Relaxed structures: Im-3m Na(110) on P3121 IrGe4(10-11)

10 cells of Na(110) on 2 of IrGe4(10-11), with [1-12] along [2-1-1-3]; the film is strained by −0.3% and −4.9% in the plane and +2.8% along its normal. The learned potential PET-MAD placed the film on the substrate, for up to three pairs of terminations. DFT then relaxed up to 6 Å on each side of the interface, with the rest of the substrate held and the rest of the film rigid, and the same atoms of each slab alone.

The interface (Ge72Ir18Na40), relaxed in r2SCAN+rVV10:
130
Lattice="3.103 9.4553 0 -12.4121 0 0 0 0 38.4" pbc="T T F"
Ge -5.515 6.223 7.592
Ge 0.691 6.223 7.592
Ge -9.16 8.835 7.556
Ge -2.954 8.835 7.556
Ge -8.261 1.258 7.681
Ge -2.055 1.258 7.681
Ge -6.627 8.539 8.036
Ge -0.421 8.539 8.036
Ge -9.258 6.462 8.754
Ge -3.052 6.462 8.754
Ge -7.296 4.594 9.089
Ge -1.09 4.594 9.089
Ge -10.595 3.149 9.308
Ge -4.389 3.149 9.308
Ge -6.157 1.354 9.451
Ge 0.049 1.354 9.451
Ir -8.353 2.448 10.122
Ir -2.146 2.448 10.122
Ir -5.046 5.452 10.078
Ir 1.16 5.452 10.078
Ir -8.293 8.572 10.056
Ir -2.087 8.572 10.056
Ge -9.091 0.071 10.372
Ge -2.885 0.071 10.372
Ge -4.278 7.713 10.947
Ge 1.928 7.713 10.947
Ge -7.143 6.593 10.98
Ge -0.937 6.593 10.98
Ge -9.06 4.735 11.141
Ge -2.854 4.735 11.141
Ge -11.571 0.248 12.247
Ge -5.365 0.248 12.247
Ge -9.79 2.27 12.237
Ge -6.935 2.275 12.238
Ge -3.584 2.27 12.237
Ge -0.729 2.275 12.238
Ge -5.425 4.317 12.269
Ge 0.781 4.317 12.269
Ge -5.972 9.37 13.393
Ge 0.234 9.37 13.393
Ge -7.399 6.293 13.501
Ge -1.193 6.293 13.501
Ge -4.033 7.415 13.525
Ge 2.173 7.415 13.525
Ge -9.176 4.497 13.863
Ge -2.97 4.497 13.863
Ir -8.326 2.18 14.39
Ir -2.12 2.18 14.39
Ir -5.223 5.432 14.536
Ir 0.983 5.432 14.536
Ir -8.172 8.534 14.463
Ir -1.966 8.534 14.463
Ge -6.071 3.116 15.092
Ge 0.138 3.111 15.087
Ge -7.146 0.189 15.433
Ge -0.939 0.188 15.44
Ge -10.494 1.311 15.418
Ge -4.292 1.315 15.413
Ge -5.969 7.711 15.563
Ge 0.243 7.714 15.562
Ge -8.555 3.311 16.632
Ge -2.361 3.305 16.63
Ge -10.038 5.386 16.673
Ge -6.694 5.38 16.679
Ge -3.842 5.378 16.681
Ge -0.491 5.378 16.665
Ge -8.478 7.381 16.693
Ge -2.271 7.37 16.678
Ge -5.957 2.944 17.781
Ge 0.232 2.934 17.758
Ge -10.166 0.95 17.925
Ge -3.968 0.972 17.92
Ge -4.348 9.318 17.96
Ge 1.87 9.317 17.975
Ge -6.072 7.54 18.55
Ge 0.134 7.542 18.525
Ir -8.155 2.217 18.832
Ir -1.946 2.208 18.831
Ir -5.247 5.194 18.794
Ir 0.96 5.193 18.764
Ir -8.322 8.496 18.912
Ir -2.117 8.502 18.885
Ge -9.341 6.308 19.436
Ge -3.115 6.32 19.387
Ge -1.344 4.528 19.523
Ge -10.394 3.068 19.625
Ge -7.548 4.522 19.556
Ge -4.151 3.083 19.674
Ge -6.093 1.15 19.878
Ge 0.127 1.155 19.909
Na -3.294 0.503 20.972
Na -9.457 0.588 21.044
Na -0.241 6.498 21.326
Na -6.683 6.667 21.338
Na -9.584 8.305 21.767
Na -3.209 8.355 21.767
Na -6.48 3.039 21.942
Na -0.804 2.905 21.979
Na -9.676 4.534 22.017
Na -3.673 4.926 21.964
Na -5.096 1.238 24.728
Na -7.582 8.98 24.748
Na -1.733 0.399 24.785
Na -6.459 5.109 24.843
Na -0.861 6.96 24.754
Na -8.491 2.205 24.856
Na -4.322 7.859 24.941
Na 0.596 3.272 25.038
Na -9.804 6.223 24.971
Na -2.937 4.055 25.078
Na -7.908 0.381 27.889
Na -11.322 1.327 27.889
Na -2.323 2.272 27.889
Na -5.736 3.218 27.889
Na -9.15 4.163 27.889
Na -0.151 5.109 27.889
Na -3.564 6.054 27.889
Na -6.977 7 27.889
Na 2.021 7.945 27.889
Na -1.392 8.891 27.889
Na -1.694 0.383 30.849
Na -5.108 1.329 30.849
Na -8.521 2.275 30.849
Na 0.478 3.22 30.849
Na -2.936 4.165 30.849
Na -6.349 5.111 30.849
Na -9.762 6.057 30.849
Na -0.764 7.002 30.849
Na -4.177 7.948 30.849
Na -7.59 8.893 30.849

The strained slab of Im-3m Na(110) alone (Na40), relaxed in r2SCAN+rVV10:
40
Lattice="3.103 9.4553 0 -12.4121 0 0 0 0 22.4" pbc="T T F"
Na -7.905 0.396 6.742
Na -11.318 1.342 6.742
Na -2.319 2.287 6.742
Na -5.733 3.233 6.742
Na -9.146 4.178 6.742
Na -0.147 5.124 6.742
Na -3.561 6.069 6.742
Na -6.974 7.015 6.742
Na 2.025 7.96 6.742
Na -1.388 8.906 6.742
Na -1.706 0.395 9.708
Na -5.119 1.34 9.708
Na -8.532 2.286 9.708
Na 0.467 3.232 9.708
Na -2.947 4.177 9.708
Na -6.36 5.123 9.708
Na -9.774 6.068 9.708
Na -0.775 7.014 9.708
Na -4.188 7.959 9.708
Na -7.601 8.905 9.708
Na -7.91 0.392 12.698
Na -11.323 1.337 12.698
Na -2.325 2.283 12.698
Na -5.738 3.228 12.698
Na -9.151 4.174 12.698
Na -0.152 5.119 12.698
Na -3.566 6.065 12.698
Na -6.979 7.01 12.698
Na 2.02 7.956 12.698
Na -1.394 8.901 12.698
Na -1.696 0.394 15.659
Na -5.109 1.339 15.659
Na -8.523 2.285 15.659
Na 0.476 3.23 15.659
Na -2.937 4.176 15.659
Na -6.351 5.121 15.659
Na -9.764 6.067 15.659
Na -0.765 7.013 15.659
Na -4.178 7.958 15.659
Na -7.592 8.904 15.659

The interface (Ge72Ir18Na40), relaxed in r2SCAN+rVV10:
130
Lattice="3.103 9.4553 0 -12.4121 0 0 0 0 38.4" pbc="T T F"
Ge -9.162 6.456 7.644
Ge -2.956 6.456 7.644
Ge -7.204 4.513 7.881
Ge -0.998 4.513 7.881
Ge -10.597 3.09 8.039
Ge -4.391 3.09 8.039
Ge -6.246 1.3 8.173
Ge -0.04 1.3 8.173
Ir -8.372 8.587 8.727
Ir -2.166 8.587 8.727
Ir -8.351 2.445 8.849
Ir -2.145 2.445 8.849
Ir -5.016 5.4 8.752
Ir 1.19 5.4 8.752
Ge -9.234 0.12 8.856
Ge -3.027 0.12 8.856
Ge -4.4 7.778 9.525
Ge 1.806 7.778 9.525
Ge -7.076 6.661 9.572
Ge -0.869 6.661 9.572
Ge -9.028 4.737 9.795
Ge -2.822 4.737 9.795
Ge -11.546 0.259 10.874
Ge -5.34 0.259 10.874
Ge -9.807 2.232 10.883
Ge -3.601 2.232 10.883
Ge -6.912 2.256 10.884
Ge -0.706 2.256 10.884
Ge -5.421 4.298 10.899
Ge 0.785 4.298 10.899
Ge -5.958 9.35 11.948
Ge 0.248 9.35 11.948
Ge -7.389 6.306 12.092
Ge -1.183 6.306 12.092
Ge -4.04 7.421 12.094
Ge 2.166 7.421 12.094
Ge -9.173 4.502 12.441
Ge -2.967 4.502 12.441
Ir -8.326 2.18 12.998
Ir -2.12 2.18 12.998
Ir -5.223 5.432 13.144
Ir 0.983 5.432 13.144
Ir -8.172 8.534 13.071
Ir -1.966 8.534 13.071
Ge -6.073 3.115 13.671
Ge 0.133 3.115 13.671
Ge -7.136 0.197 14.01
Ge -0.93 0.197 14.01
Ge -10.502 1.319 14.034
Ge -4.296 1.319 14.034
Ge -5.972 7.697 14.141
Ge 0.234 7.697 14.141
Ge -2.384 3.23 15.291
Ge -8.497 3.291 15.265
Ge -10.05 5.315 15.269
Ge -6.702 5.329 15.292
Ge -3.858 5.305 15.291
Ge -0.498 5.314 15.279
Ge -8.5 7.349 15.265
Ge -2.289 7.363 15.265
Ge 0.15 2.946 16.413
Ge -10.233 1.053 16.512
Ge -5.978 2.991 16.5
Ge -4.301 9.38 16.543
Ge 1.891 9.376 16.528
Ge -4.08 1.069 16.602
Ge 0.185 7.551 16.932
Ge -6.052 7.591 16.956
Ir 0.934 5.2 17.395
Ir -5.294 5.254 17.444
Ir -8.159 2.173 17.498
Ir -8.328 8.531 17.456
Ir -2.115 8.482 17.486
Ir -2.007 2.122 17.57
Ge -3.068 6.229 17.892
Ge -9.278 6.208 18
Ge -10.331 3.123 18.377
Ge -1.375 4.5 18.375
Ge -7.496 4.544 18.541
Ge 0.177 1.219 18.612
Ge -4.154 3.111 18.609
Ge -6.119 1.206 18.695
Ge -0.516 8.137 19.479
Ge -6.777 8.593 19.475
Ge -5.246 6.473 19.706
Ge -2.098 0.766 19.845
Ge 0.333 5.689 19.845
Ge -9.36 8.155 19.752
Ge -8.929 1.493 19.853
Ge -3.072 8.393 19.865
Na -6.84 2.937 21.127
Na -1.214 3.229 21.127
Na -10.074 3.982 21.322
Na -7.62 6.332 21.486
Na -4.224 4.573 21.598
Na -11.455 0.673 21.733
Na -4.347 0.858 21.664
Na -1.797 6.712 21.892
Na 1.387 7.577 22.002
Na -5.007 8.875 21.97
Na -7.152 4.046 24.64
Na -9.354 1.329 24.761
Na -0.372 2.172 24.761
Na -3.791 3.012 24.75
Na -10.56 5.054 24.754
Na -4.943 6.76 24.789
Na -8.348 7.885 24.807
Na -5.984 0.192 24.85
Na -1.55 5.799 25.019
Na 0.515 8.8 24.996
Na -12.178 0.23 27.825
Na -3.179 1.176 27.825
Na -6.593 2.122 27.825
Na -10.006 3.067 27.825
Na -1.007 4.013 27.825
Na -4.42 4.958 27.825
Na -7.834 5.904 27.825
Na 1.165 6.849 27.825
Na -2.248 7.795 27.825
Na -5.662 8.74 27.825
Na -5.964 0.233 30.786
Na -9.377 1.178 30.786
Na -0.379 2.124 30.786
Na -3.792 3.069 30.786
Na -7.205 4.015 30.786
Na -10.619 4.96 30.786
Na -1.62 5.906 30.786
Na -5.033 6.851 30.786
Na -8.446 7.797 30.786
Na 0.552 8.742 30.786
